Relaxed surfaces of Nb8InNa (P4mm)

Miller indices refer to the conventional cell with roughly a = 3.3 Å, c = 53.3 Å. A slab's termination, or an adsorbate's site, needn't be the most stable one. Unless it was free, the lattice is the bulk crystal's, which may come from another functional.

A (001) slab (3 In, 3 Na and 24 Nb atoms), relaxed in r2SCAN+rVV10 with the first 25 atoms held:
30
Lattice="3.3121 0 0 0 3.3121 0 0 0 65.183" pbc="T T F"
Nb 1.656 1.656 13.059
Nb 0 0 14.668
Nb 1.656 1.656 16.358
Nb 0 0 17.963
Nb 1.656 1.656 19.606
Nb 0 0 21.256
Nb 1.656 1.656 22.884
Nb 0 0 24.524
Nb 1.656 1.656 26.167
Nb 0 0 27.799
Nb 1.656 1.656 29.437
Nb 0 0 31.076
Nb 1.656 1.656 32.713
Nb 0 0 34.346
Nb 1.656 1.656 35.988
Nb 0 0 37.627
Nb 1.656 1.656 39.257
Nb 0 0 40.905
Nb 1.656 1.656 42.547
Nb 0 0 44.155
Nb 1.656 1.656 45.845
Nb 0 0 47.454
Nb 1.656 1.656 48.964
In 0 0 50.774
Na 1.656 1.656 53.106
Na 0 0 7.42
In 1.656 1.656 9.698
Nb 0 0 11.561
In 0 0 55.447
Na 1.656 1.656 57.731

A (110) slab (15 In, 15 Na and 120 Nb atoms), relaxed in r2SCAN+rVV10:
150
Lattice="4.684 0 0 0 53.4153 0 0 0 24.188" pbc="T T F"
Na 0 50.039 6.474
Na 2.342 41.244 6.876
Na 2.342 45.669 6.906
In 2.342 52.057 7.048
In 0 38.848 7.118
Nb 2.342 37.059 7.329
Nb 0 0.364 7.354
Nb 2.342 1.772 7.475
Nb 0 3.321 7.517
Nb 2.342 5.015 7.498
Nb 0 6.505 7.514
Nb 2.342 8.177 7.526
Nb 0 9.787 7.51
Nb 2.342 11.37 7.508
Nb 0 13.04 7.509
Nb 2.342 14.632 7.502
Nb 0 16.259 7.509
Nb 2.342 17.901 7.502
Nb 0 19.496 7.502
Nb 2.342 21.137 7.508
Nb 0 22.763 7.501
Nb 2.342 24.357 7.507
Nb 0 26.024 7.507
Nb 2.342 27.612 7.509
Nb 0 29.223 7.522
Nb 2.342 30.89 7.51
Nb 0 32.389 7.497
Nb 2.342 34.087 7.512
Nb 0 35.637 7.468
In 0 43.675 7.862
Na 2.342 49.531 9.333
In 2.342 38.969 9.574
Na 0 46.335 9.627
In 0 51.791 9.58
Nb 2.342 0.12 9.663
Nb 2.342 13.02 9.749
Nb 2.342 16.265 9.746
Nb 0 17.887 9.749
Nb 2.342 19.509 9.749
Nb 0 21.132 9.746
Nb 0 24.376 9.747
Nb 2.342 35.758 9.75
Nb 0 37.262 9.662
Na 0 41.169 9.671
In 2.342 43.654 9.676
Nb 0 1.632 9.76
Nb 2.342 3.25 9.787
Nb 0 4.904 9.791
Nb 2.342 6.521 9.779
Nb 0 8.142 9.765
Nb 2.342 9.783 9.766
Nb 0 11.398 9.753
Nb 0 14.647 9.753
Nb 2.342 22.749 9.752
Nb 2.342 25.998 9.75
Nb 0 27.612 9.763
Nb 2.342 29.251 9.763
Nb 0 30.873 9.776
Nb 2.342 32.488 9.787
Nb 0 34.142 9.779
Nb 0 0.046 12.094
Nb 2.342 1.537 12.094
Nb 0 3.182 12.094
Nb 2.342 4.895 12.094
Nb 0 6.494 12.094
Nb 2.342 8.141 12.094
Nb 0 9.781 12.094
Nb 2.342 11.404 12.094
Nb 0 13.031 12.094
Nb 2.342 14.649 12.094
Nb 0 16.269 12.094
Nb 2.342 17.89 12.094
Nb 0 19.509 12.094
Nb 2.342 21.128 12.094
Nb 0 22.748 12.094
Nb 2.342 24.366 12.094
Nb 0 25.991 12.094
Nb 2.342 27.613 12.094
Nb 0 29.249 12.094
Nb 2.342 30.891 12.094
Nb 0 32.491 12.094
Nb 2.342 34.201 12.094
Nb 0 35.832 12.094
Nb 2.342 37.328 12.094
In 0 39.025 12.094
Na 2.342 41.321 12.094
In 0 43.722 12.094
Na 2.342 46.05 12.094
Na 0 49.455 12.094
In 2.342 51.734 12.094
Nb 0 1.632 14.428
Nb 2.342 3.25 14.401
Nb 0 4.904 14.397
Nb 2.342 6.521 14.409
Nb 0 8.142 14.423
Nb 2.342 9.783 14.422
Nb 0 11.398 14.435
Nb 2.342 13.02 14.439
Nb 0 14.647 14.435
Nb 2.342 16.265 14.442
Nb 0 17.887 14.439
Nb 2.342 19.509 14.439
Nb 0 21.132 14.442
Nb 2.342 22.749 14.436
Nb 0 24.376 14.441
Nb 2.342 25.998 14.438
Nb 0 27.612 14.425
Nb 2.342 29.251 14.425
Nb 0 30.873 14.412
Nb 2.342 32.488 14.401
Nb 0 34.142 14.409
Nb 2.342 35.758 14.438
Nb 2.342 0.12 14.525
Nb 0 37.262 14.526
Na 0 41.169 14.517
In 2.342 43.654 14.512
In 2.342 38.969 14.614
Na 0 46.335 14.561
In 0 51.791 14.608
Na 2.342 49.531 14.855
In 0 43.675 16.326
Nb 2.342 1.772 16.713
Nb 0 3.321 16.671
Nb 2.342 5.015 16.691
Nb 0 6.505 16.674
Nb 2.342 8.177 16.662
Nb 0 9.787 16.678
Nb 2.342 11.37 16.68
Nb 0 13.04 16.679
Nb 2.342 14.632 16.686
Nb 0 16.259 16.679
Nb 2.342 17.901 16.686
Nb 0 19.496 16.687
Nb 2.342 21.137 16.68
Nb 0 22.763 16.687
Nb 2.342 24.357 16.681
Nb 0 26.024 16.681
Nb 2.342 27.612 16.679
Nb 0 29.223 16.666
Nb 2.342 30.89 16.678
Nb 0 32.389 16.691
Nb 2.342 34.087 16.676
Nb 0 35.637 16.72
Nb 0 0.364 16.834
Nb 2.342 37.059 16.859
In 0 38.848 17.07
In 2.342 52.057 17.14
Na 2.342 41.244 17.312
Na 2.342 45.669 17.282
Na 0 50.039 17.714

A (111) slab (15 In, 15 Na and 120 Nb atoms), relaxed in r2SCAN+rVV10 with the first 55 atoms held:
150
Lattice="4.684 0 0 2.342 53.4667 0 0 0 26.3851" pbc="T T F"
Nb 4.684 25.831 11.073
Nb 2.342 27.459 11.145
Nb 4.684 29.106 11.217
Nb 2.342 30.746 11.289
Nb 4.684 32.352 11.359
Nb 2.342 34.041 11.433
Nb 4.684 35.648 11.504
Nb 2.342 37.157 11.57
In 4.684 38.964 11.649
Na 2.342 41.294 11.751
In 4.684 43.621 11.853
Na 2.342 45.957 11.956
Na 4.684 49.007 12.09
In 2.342 51.319 12.191
Nb 4.684 1.184 12.337
Nb 4.684 53.147 12.271
Nb 2.342 2.791 12.407
Nb 4.684 4.479 12.481
Nb 2.342 6.083 12.552
Nb 4.684 7.724 12.624
Nb 2.342 9.373 12.696
Nb 4.684 10.999 12.767
Nb 2.342 12.638 12.839
Nb 4.684 14.279 12.911
Nb 2.342 15.909 12.983
Nb 4.684 17.545 13.054
Nb 2.342 19.183 13.126
Nb 4.684 20.819 13.198
Nb 2.342 22.45 13.269
Nb 4.684 24.09 13.341
Nb 2.342 25.728 13.413
Nb 4.684 27.356 13.484
Nb 2.342 29.003 13.557
Nb 4.684 30.643 13.629
Nb 2.342 32.25 13.699
Nb 4.684 33.938 13.773
Nb 2.342 35.546 13.844
Nb 4.684 37.054 13.91
In 2.342 38.862 13.989
Na 4.684 41.192 14.091
In 2.342 43.518 14.193
Na 4.684 45.855 14.296
Na 2.342 48.904 14.429
In 4.684 51.217 14.531
Nb 2.342 53.044 14.611
Nb 2.342 1.081 14.677
Nb 4.684 2.689 14.747
Nb 2.342 4.377 14.821
Nb 4.684 5.98 14.892
Nb 2.342 7.621 14.963
Nb 4.684 9.27 15.036
Nb 2.342 10.896 15.107
Nb 4.684 12.535 15.179
Nb 2.342 14.176 15.251
Nb 4.684 15.807 15.322
Na 4.684 50.175 6.327
In 2.342 51.991 7.212
Nb 2.342 0.237 7.546
Nb 4.684 1.631 7.736
Nb 2.342 3.175 7.838
Nb 4.684 4.868 7.892
Nb 2.342 6.355 7.979
Nb 4.684 8.025 8.072
Nb 2.342 9.641 8.131
Nb 4.684 11.227 8.203
Nb 2.342 12.896 8.283
Nb 4.684 14.497 8.351
Nb 2.342 16.129 8.43
Nb 4.684 17.776 8.497
Nb 2.342 19.382 8.567
Nb 4.684 21.029 8.645
Nb 2.342 22.664 8.709
Nb 4.684 24.272 8.782
Nb 2.342 25.945 8.846
Nb 4.684 27.548 8.913
Na 4.684 41.295 8.944
Nb 2.342 29.185 8.996
Nb 4.684 30.855 9.047
Nb 2.342 32.39 9.105
Na 4.684 45.803 9.13
Nb 4.684 34.12 9.201
Nb 2.342 35.676 9.239
In 2.342 38.928 9.169
Nb 4.684 37.146 9.256
Na 2.342 49.346 9.354
In 4.684 51.597 9.674
In 2.342 43.666 9.898
Nb 2.342 53.329 9.886
Nb 2.342 1.373 10.004
Nb 4.684 2.985 10.107
Nb 2.342 4.635 10.181
Nb 4.684 6.25 10.241
Nb 2.342 7.869 10.303
Nb 4.684 9.511 10.379
Nb 2.342 11.131 10.443
Nb 4.684 12.76 10.513
Nb 2.342 14.396 10.591
Nb 4.684 16.025 10.656
Nb 2.342 17.658 10.73
Nb 4.684 19.293 10.802
Nb 2.342 20.928 10.869
Nb 4.684 22.558 10.945
Nb 2.342 24.199 11.009
Nb 2.342 17.44 15.383
Nb 4.684 19.075 15.452
Nb 2.342 20.709 15.526
Nb 4.684 22.34 15.592
Nb 2.342 23.977 15.67
Nb 4.684 25.607 15.74
Nb 2.342 27.23 15.802
Nb 4.684 28.874 15.878
Nb 2.342 30.499 15.939
Nb 4.684 32.116 16.002
Nb 2.342 33.774 16.078
Nb 4.684 35.388 16.183
Nb 2.342 36.895 16.307
In 4.684 38.594 16.486
Na 2.342 40.812 16.509
In 4.684 43.278 16.692
Na 2.342 45.823 16.82
Nb 4.684 1.071 16.947
Nb 4.684 53.083 16.927
Nb 2.342 2.622 16.983
In 2.342 51.325 17.042
Nb 4.684 4.349 17.082
Nb 2.342 5.874 17.133
Nb 4.684 7.548 17.182
Nb 2.342 9.187 17.267
Nb 4.684 10.785 17.336
Nb 2.342 12.458 17.403
Na 4.684 49.229 17.448
Nb 4.684 14.071 17.479
Nb 2.342 15.709 17.544
Nb 4.684 17.357 17.618
Nb 2.342 18.964 17.686
Nb 4.684 20.612 17.752
Nb 2.342 22.243 17.831
Nb 4.684 23.849 17.897
Nb 2.342 25.52 17.975
Nb 4.684 27.113 18.046
Nb 2.342 28.736 18.105
Nb 4.684 30.405 18.199
Nb 2.342 31.908 18.278
Nb 4.684 33.613 18.34
Nb 2.342 35.162 18.446
In 2.342 43.127 18.511
Nb 4.684 36.583 18.65
In 2.342 38.344 18.934
Na 4.684 40.677 19.338
Na 4.684 44.85 19.696

A (112) slab (15 In, 15 Na and 120 Nb atoms), relaxed in r2SCAN+rVV10 with the first 63 atoms held:
150
Lattice="4.684 0 0 0 53.6203 0 0 0 28.1439" pbc="T T F"
Nb 0 17.188 11.667
Nb 2.342 18.821 11.81
Na 2.342 45.621 11.809
Nb 0 20.452 11.953
Nb 2.342 22.079 12.096
Na 0 48.662 12.076
Nb 0 23.715 12.239
In 2.342 50.967 12.278
Nb 2.342 25.347 12.383
Nb 0 52.79 12.438
Nb 0 26.971 12.525
Nb 2.342 0.669 12.57
Nb 0 2.272 12.71
Nb 2.342 28.613 12.669
Nb 0 30.249 12.812
Nb 2.342 3.955 12.858
Nb 0 5.554 12.998
Nb 2.342 31.85 12.953
Nb 2.342 7.19 13.141
Nb 0 33.534 13.101
Nb 2.342 35.137 13.241
Nb 0 8.835 13.286
Nb 2.342 10.456 13.428
Nb 0 36.641 13.373
In 2.342 38.444 13.531
Nb 0 12.09 13.571
Nb 2.342 13.726 13.715
Na 0 40.767 13.735
Nb 0 15.352 13.857
In 2.342 43.087 13.938
Nb 2.342 16.984 14
Nb 0 18.616 14.143
Na 0 45.416 14.143
Nb 2.342 20.248 14.286
Nb 0 21.874 14.429
Na 2.342 48.457 14.409
Nb 2.342 23.51 14.573
In 0 50.763 14.611
Nb 0 25.143 14.716
Nb 2.342 52.585 14.771
Nb 0 0.464 14.903
Nb 2.342 26.766 14.858
Nb 2.342 2.067 15.043
Nb 0 28.408 15.002
Nb 2.342 30.044 15.146
Nb 0 3.75 15.191
Nb 2.342 5.349 15.331
Nb 0 31.646 15.286
Nb 2.342 33.33 15.434
Nb 0 6.986 15.474
Nb 2.342 8.63 15.619
Nb 0 34.932 15.574
Nb 2.342 36.437 15.706
Nb 0 10.251 15.761
Nb 2.342 11.885 15.904
In 0 38.239 15.864
Nb 0 13.522 16.048
Na 2.342 40.562 16.068
Nb 2.342 15.148 16.19
Nb 0 16.779 16.333
In 0 42.882 16.271
Nb 2.342 18.412 16.476
Na 2.342 45.212 16.476
Na 0 50.062 6.393
In 2.342 51.854 7.335
Nb 0 53.552 7.74
Nb 2.342 1.315 7.994
Nb 0 2.854 8.162
Nb 2.342 4.544 8.29
Nb 0 6.023 8.44
Nb 2.342 7.689 8.607
Nb 0 9.299 8.736
Nb 2.342 10.879 8.876
Nb 0 12.541 9.028
Na 0 45.619 8.978
Nb 2.342 14.136 9.164
Nb 0 15.76 9.308
Nb 2.342 17.403 9.446
Na 2.342 49.118 9.36
Nb 0 19.007 9.587
Nb 2.342 20.651 9.736
In 2.342 43.488 9.757
In 0 51.354 9.775
Nb 0 22.281 9.875
Nb 2.342 23.891 10.021
Nb 2.342 53.077 10.065
Nb 0 0.96 10.247
Nb 0 25.556 10.162
Nb 2.342 27.154 10.3
Nb 2.342 2.566 10.42
Nb 0 28.787 10.454
Nb 0 4.211 10.567
Nb 2.342 30.452 10.576
Nb 2.342 5.821 10.697
Nb 0 31.983 10.699
Nb 0 7.435 10.829
Na 2.342 40.543 10.793
Nb 2.342 33.694 10.87
Nb 2.342 9.072 10.977
Nb 0 35.243 10.975
In 0 38.413 10.969
Nb 0 10.688 11.111
Nb 2.342 36.711 11.057
Nb 2.342 12.31 11.252
Nb 0 13.941 11.399
Nb 2.342 15.565 11.533
In 0 43.12 11.475
Nb 0 20.038 16.611
Nb 2.342 21.664 16.745
Nb 0 23.297 16.893
Nb 2.342 24.923 17.034
In 2.342 50.759 17.122
Nb 0 52.523 17.086
Nb 2.342 0.355 17.171
Nb 0 26.54 17.168
Nb 0 1.902 17.274
Nb 2.342 28.18 17.318
Nb 2.342 3.624 17.448
Nb 0 29.8 17.448
Na 0 48.639 17.425
Nb 0 5.145 17.566
Nb 2.342 31.414 17.582
Nb 2.342 6.815 17.688
Nb 0 33.067 17.731
Nb 0 8.45 17.845
Nb 2.342 34.673 17.893
Nb 2.342 10.043 17.983
Nb 0 11.712 18.123
Nb 0 36.182 18.088
Nb 2.342 13.32 18.269
In 2.342 37.915 18.331
In 2.342 42.593 18.288
Nb 0 14.952 18.407
Nb 2.342 16.596 18.556
Nb 0 18.202 18.697
Na 0 40.261 18.653
Nb 2.342 19.848 18.834
Nb 0 21.473 18.979
Nb 2.342 23.072 19.114
Nb 0 24.739 19.265
Nb 2.342 26.324 19.405
Na 0 44.319 19.425
Nb 0 27.944 19.534
Nb 2.342 29.612 19.702
Nb 0 31.103 19.848
Nb 2.342 32.808 19.976
Nb 0 34.357 20.153
Nb 2.342 35.759 20.39
In 0 37.473 20.796
Na 2.342 39.495 21.394

A (105) slab (12 In, 12 Na and 96 Nb atoms), relaxed in r2SCAN+rVV10 with the first 44 atoms held:
120
Lattice="3.3121 0 0 0 55.9236 0 0 0 27.4798" pbc="T T F"
Nb 0 1.982 11.496
In 1.656 52.693 11.614
Nb 0 36.24 11.714
Nb 1.656 31.063 11.843
Na 1.656 42.128 11.806
Nb 0 25.873 11.967
Nb 1.656 20.689 12.094
Nb 0 15.505 12.22
Nb 1.656 10.319 12.347
Nb 0 5.129 12.471
Na 0 49.992 12.51
Nb 1.656 55.878 12.601
In 0 39.41 12.697
Nb 1.656 34.213 12.819
Nb 0 29.004 12.938
Nb 1.656 23.817 13.064
Nb 0 18.634 13.191
Na 1.656 46.586 13.188
Nb 1.656 13.455 13.319
Nb 0 8.274 13.447
Nb 1.656 3.105 13.578
Nb 1.656 37.192 13.743
Nb 0 53.951 13.737
Nb 0 32.108 13.9
Nb 1.656 26.939 14.032
In 0 43.862 14.077
Nb 0 21.758 14.159
Nb 1.656 16.578 14.287
Nb 0 11.396 14.414
Nb 1.656 6.207 14.539
Nb 0 1.001 14.659
In 1.656 51.713 14.777
Nb 0 35.259 14.877
Nb 1.656 30.082 15.006
Na 1.656 41.147 14.969
Nb 0 24.892 15.131
Nb 1.656 19.708 15.257
Nb 0 14.524 15.384
Nb 1.656 9.339 15.51
Nb 0 4.148 15.635
Na 0 49.011 15.673
Nb 1.656 54.897 15.764
In 0 38.43 15.86
Nb 1.656 33.232 15.983
Nb 0 0.915 7.382
Nb 0 34.003 7.792
Nb 1.656 28.926 7.926
In 1.656 54.468 7.894
Nb 0 23.772 8.061
In 0 45.813 8.115
Nb 1.656 18.592 8.188
Nb 0 13.401 8.319
Na 1.656 42.996 8.34
Nb 0 3.217 8.365
Nb 1.656 8.204 8.443
Nb 1.656 32.082 8.634
Nb 0 37.127 8.728
Nb 0 26.919 8.78
Nb 1.656 21.739 8.903
Nb 0 16.553 9.033
Na 0 51.717 8.99
In 0 40.317 9.143
Nb 1.656 11.364 9.157
Nb 0 6.157 9.288
Nb 1.656 1.124 9.499
Nb 1.656 35.112 9.694
Nb 0 29.964 9.75
Nb 1.656 24.791 9.882
Na 1.656 47.906 9.936
Nb 0 19.613 10.006
Nb 1.656 14.429 10.133
Nb 0 9.246 10.246
Nb 1.656 4.147 10.389
Nb 0 54.899 10.402
Nb 1.656 38.246 10.459
Nb 0 33.092 10.733
Nb 1.656 27.922 10.845
In 0 44.856 10.941
Nb 0 22.745 10.97
Nb 1.656 17.563 11.097
Nb 0 12.381 11.228
Nb 1.656 7.209 11.366
Nb 0 28.009 16.111
Nb 1.656 22.833 16.249
Nb 0 17.649 16.381
Nb 1.656 12.467 16.509
Na 1.656 45.508 16.484
Nb 0 7.288 16.634
Nb 1.656 2.116 16.746
Nb 0 52.879 17.016
Nb 0 31.078 17.095
Nb 1.656 36.269 17.081
Nb 1.656 25.972 17.231
In 0 42.676 17.199
Nb 0 20.786 17.344
Nb 1.656 15.599 17.472
Nb 0 10.419 17.595
Nb 1.656 5.242 17.726
Nb 0 0.088 17.786
Nb 0 34.125 17.975
Nb 1.656 29.068 18.19
Nb 0 23.854 18.319
In 1.656 50.763 18.298
Nb 1.656 18.66 18.444
Na 1.656 39.752 18.385
Nb 0 13.471 18.574
Nb 1.656 8.288 18.697
Nb 0 3.118 18.841
Nb 1.656 53.978 18.75
Nb 0 27.022 19.031
Nb 1.656 32.045 19.105
Na 0 48.032 19.086
Nb 1.656 21.816 19.157
Nb 0 16.621 19.288
Nb 1.656 11.436 19.416
Nb 0 6.274 19.549
In 0 36.748 19.548
Na 1.656 44.115 19.597
Nb 1.656 1.187 19.678
Nb 1.656 34.373 20.081

A (113) slab (15 In, 15 Na and 120 Nb atoms), relaxed in r2SCAN+rVV10 with the first 94 atoms held:
150
Lattice="4.684 0 0 2.342 53.8754 0 0 0 30.6759" pbc="T T F"
Nb 2.342 9.999 11.75
Nb 2.342 28.172 11.778
Nb 4.684 11.625 11.964
Nb 4.684 29.8 11.992
Na 4.684 48.227 12.054
Nb 2.342 13.254 12.178
Nb 2.342 31.394 12.202
Nb 4.684 14.872 12.391
Nb 4.684 33.07 12.422
In 2.342 50.522 12.356
Nb 2.342 16.496 12.605
Nb 2.342 34.665 12.632
Nb 4.684 52.336 12.594
Nb 4.684 18.121 12.818
Nb 4.684 36.162 12.829
Nb 2.342 53.828 12.791
Nb 2.342 1.549 13.001
Nb 2.342 19.745 13.032
In 2.342 37.956 13.065
Nb 4.684 3.224 13.221
Nb 4.684 21.363 13.245
Nb 2.342 4.815 13.43
Na 4.684 40.268 13.369
Nb 2.342 22.991 13.459
Nb 4.684 6.443 13.644
Nb 4.684 24.617 13.673
In 2.342 42.577 13.673
Nb 2.342 8.08 13.86
Nb 2.342 26.232 13.885
Na 4.684 44.896 13.978
Nb 4.684 9.694 14.072
Nb 4.684 27.867 14.1
Nb 2.342 11.32 14.286
Nb 2.342 29.495 14.314
Na 2.342 47.922 14.376
Nb 4.684 12.948 14.5
Nb 4.684 31.089 14.524
Nb 2.342 14.567 14.713
Nb 2.342 32.765 14.744
In 4.684 50.217 14.678
Nb 4.684 16.191 14.927
Nb 2.342 52.031 14.916
Nb 4.684 34.36 14.954
Nb 2.342 17.816 15.14
Nb 4.684 53.523 15.113
Nb 2.342 35.857 15.151
Nb 4.684 1.243 15.323
Nb 4.684 19.439 15.354
In 4.684 37.651 15.387
Nb 2.342 2.918 15.543
Nb 2.342 21.058 15.567
Na 2.342 39.963 15.691
Nb 4.684 4.51 15.752
Nb 4.684 22.686 15.781
Nb 2.342 6.138 15.966
Nb 2.342 24.311 15.995
In 4.684 42.272 15.995
Nb 4.684 7.775 16.182
Nb 4.684 25.927 16.207
Na 2.342 44.59 16.3
Nb 2.342 9.388 16.394
Nb 2.342 27.561 16.422
Nb 4.684 11.015 16.608
Nb 4.684 29.189 16.636
Na 4.684 47.617 16.698
Nb 2.342 12.643 16.822
Nb 2.342 30.783 16.846
Nb 4.684 14.261 17.035
In 2.342 49.912 17
Nb 4.684 32.459 17.066
Nb 2.342 15.885 17.249
Nb 4.684 51.726 17.238
Nb 2.342 34.054 17.276
Nb 2.342 53.217 17.435
Nb 4.684 17.51 17.462
Nb 4.684 35.551 17.473
Nb 2.342 0.938 17.645
Nb 2.342 19.134 17.676
In 2.342 37.345 17.709
Nb 4.684 2.613 17.865
Nb 4.684 20.752 17.889
Na 4.684 39.657 18.013
Nb 2.342 4.204 18.074
Nb 2.342 22.381 18.103
Nb 4.684 5.833 18.288
Nb 4.684 24.006 18.317
In 2.342 41.966 18.317
Nb 2.342 7.469 18.504
Nb 2.342 25.621 18.529
Na 4.684 44.285 18.622
Nb 4.684 9.083 18.716
Nb 4.684 27.256 18.744
Nb 2.342 10.709 18.93
Nb 2.342 28.884 18.958
Na 4.685 50.185 6.116
In 2.343 51.674 7.41
Nb 4.685 53.311 7.952
Nb 4.684 0.805 8.245
Nb 2.342 2.335 8.477
Nb 4.684 4.008 8.675
Nb 2.342 5.471 8.89
Nb 4.684 7.129 9.125
Nb 2.342 8.725 9.32
Na 2.342 48.961 9.293
Nb 4.684 10.3 9.532
Nb 2.342 11.954 9.758
In 4.684 51.02 9.886
Nb 4.684 13.548 9.965
Nb 2.342 15.17 10.183
Nb 2.342 52.739 10.225
Nb 4.684 16.804 10.395
Nb 2.342 0.351 10.489
Nb 2.342 18.405 10.606
Nb 4.684 1.945 10.725
Nb 4.684 20.04 10.823
Nb 2.342 3.579 10.944
Nb 2.341 21.663 11.03
Nb 4.684 5.177 11.143
Nb 4.684 23.268 11.249
Nb 2.342 6.781 11.34
Nb 2.343 24.93 11.472
Nb 4.684 8.405 11.555
Nb 4.684 26.539 11.657
Nb 4.685 12.326 19.046
Nb 4.684 30.448 19.126
Nb 2.342 13.961 19.233
Nb 2.342 32.076 19.348
Nb 4.684 15.603 19.46
Nb 4.684 33.673 19.566
Nb 2.342 17.212 19.675
Nb 4.684 18.843 19.887
Nb 2.342 35.153 19.959
In 4.684 36.963 19.986
Nb 2.342 20.466 20.104
Nb 4.684 22.074 20.311
Nb 2.342 23.722 20.531
Nb 4.684 25.324 20.741
Na 2.342 39.064 20.817
Nb 2.342 26.944 20.951
Nb 4.684 28.565 21.214
Nb 2.342 30.092 21.452
Na 2.341 42.53 21.46
Nb 4.684 31.712 21.583
Nb 2.342 33.226 21.939
Nb 4.684 34.755 21.956
In 4.684 37.666 22.921
In 2.342 35.864 23.293
Na 4.683 40.868 24.125
In 2.342 38.839 24.358
Na 4.684 32.954 24.626

A (113) slab (15 In, 15 Na and 120 Nb atoms), relaxed in r2SCAN+rVV10 with the first 88 atoms held:
150
Lattice="4.684 0 0 2.342 53.8754 0 0 0 30.0673" pbc="T T F"
Nb 2.342 9.999 11.75
Na 2.342 45.201 11.656
Nb 2.342 28.172 11.778
Nb 4.684 11.625 11.964
Nb 4.684 29.8 11.992
Na 4.684 48.227 12.054
Nb 2.342 13.254 12.178
Nb 2.342 31.394 12.202
Nb 4.684 14.872 12.391
Nb 4.684 33.07 12.422
In 2.342 50.522 12.356
Nb 2.342 16.496 12.605
Nb 2.342 34.665 12.632
Nb 4.684 52.336 12.594
Nb 4.684 18.121 12.818
Nb 4.684 36.162 12.829
Nb 2.342 53.828 12.791
Nb 2.342 1.549 13.001
Nb 2.342 19.745 13.032
In 2.342 37.956 13.065
Nb 4.684 3.224 13.221
Nb 4.684 21.363 13.245
Nb 2.342 4.815 13.43
Na 4.684 40.268 13.369
Nb 2.342 22.991 13.459
Nb 4.684 6.443 13.644
Nb 4.684 24.617 13.673
In 2.342 42.577 13.673
Nb 2.342 8.08 13.86
Nb 2.342 26.232 13.885
Na 4.684 44.896 13.978
Nb 4.684 9.694 14.072
Nb 4.684 27.867 14.1
Nb 2.342 11.32 14.286
Nb 2.342 29.495 14.314
Na 2.342 47.922 14.376
Nb 4.684 12.948 14.5
Nb 4.684 31.089 14.524
Nb 2.342 14.567 14.713
Nb 2.342 32.765 14.744
In 4.684 50.217 14.678
Nb 4.684 16.191 14.927
Nb 2.342 52.031 14.916
Nb 4.684 34.36 14.954
Nb 2.342 17.816 15.14
Nb 4.684 53.523 15.113
Nb 2.342 35.857 15.151
Nb 4.684 1.243 15.323
Nb 4.684 19.439 15.354
In 4.684 37.651 15.387
Nb 2.342 2.918 15.543
Nb 2.342 21.058 15.567
Na 2.342 39.963 15.691
Nb 4.684 4.51 15.752
Nb 4.684 22.686 15.781
Nb 2.342 6.138 15.966
Nb 2.342 24.311 15.995
In 4.684 42.272 15.995
Nb 4.684 7.775 16.182
Nb 4.684 25.927 16.207
Na 2.342 44.59 16.3
Nb 2.342 9.388 16.394
Nb 2.342 27.561 16.422
Nb 4.684 11.015 16.608
Nb 4.684 29.189 16.636
Na 4.684 47.617 16.698
Nb 2.342 12.643 16.822
Nb 2.342 30.783 16.846
Nb 4.684 14.261 17.035
In 2.342 49.912 17
Nb 4.684 32.459 17.066
Nb 2.342 15.885 17.249
Nb 4.684 51.726 17.238
Nb 2.342 34.054 17.276
Nb 2.342 53.217 17.435
Nb 4.684 17.51 17.462
Nb 4.684 35.551 17.473
Nb 2.342 0.938 17.645
Nb 2.342 19.134 17.676
In 2.342 37.345 17.709
Nb 4.684 2.613 17.865
Nb 4.684 20.752 17.889
Na 4.684 39.657 18.013
Nb 2.342 4.204 18.074
Nb 2.342 22.381 18.103
Nb 4.684 5.833 18.288
Nb 4.684 24.006 18.317
In 2.342 41.966 18.317
Na 4.684 49.854 6.445
In 2.342 51.608 7.44
Nb 4.684 53.276 7.93
Nb 4.684 0.774 8.244
Nb 2.342 2.309 8.478
Nb 4.684 3.989 8.678
Nb 2.342 5.462 8.892
Nb 4.684 7.116 9.127
Na 4.684 45.381 9.165
Nb 2.342 8.717 9.323
Na 2.342 48.788 9.366
Nb 4.684 10.295 9.534
Nb 2.343 11.95 9.756
In 4.684 51.017 9.88
Nb 4.684 13.544 9.964
Nb 2.342 15.167 10.183
Nb 2.342 52.723 10.224
Nb 4.684 16.799 10.394
Nb 2.342 0.335 10.483
Nb 2.342 18.401 10.606
Nb 4.684 1.93 10.721
Nb 4.684 20.038 10.825
Nb 2.342 3.567 10.94
Nb 2.342 21.661 11.032
Nb 4.684 5.166 11.142
Nb 4.684 23.269 11.249
Nb 2.342 6.774 11.341
Nb 2.342 24.929 11.471
Nb 4.684 8.401 11.557
Nb 4.684 26.538 11.657
In 4.683 42.966 11.708
Nb 2.342 7.468 18.41
Nb 2.342 25.609 18.51
Nb 4.684 9.076 18.595
Nb 4.684 27.239 18.728
Nb 2.342 10.738 18.818
Na 4.684 44.313 18.824
Nb 2.342 28.852 18.926
Nb 4.684 12.345 19.035
Nb 4.684 30.455 19.13
Nb 2.342 13.969 19.242
Nb 2.342 32.097 19.351
Nb 4.684 15.607 19.461
Nb 4.684 33.695 19.58
Nb 2.342 17.208 19.673
Nb 2.342 35.189 19.846
Nb 4.684 18.841 19.884
Nb 2.342 20.464 20.102
In 4.684 36.917 20.166
Nb 4.684 22.06 20.31
In 4.685 41.581 20.274
Nb 2.342 23.719 20.53
Na 2.342 39.215 20.617
Nb 4.684 25.301 20.74
Nb 2.342 26.909 20.937
Nb 4.684 28.566 21.172
Nb 2.342 30.047 21.385
Nb 4.684 31.738 21.584
Nb 2.342 33.28 21.823
Nb 4.684 34.663 22.126
In 2.341 36.341 22.614
Na 4.684 38.223 23.428
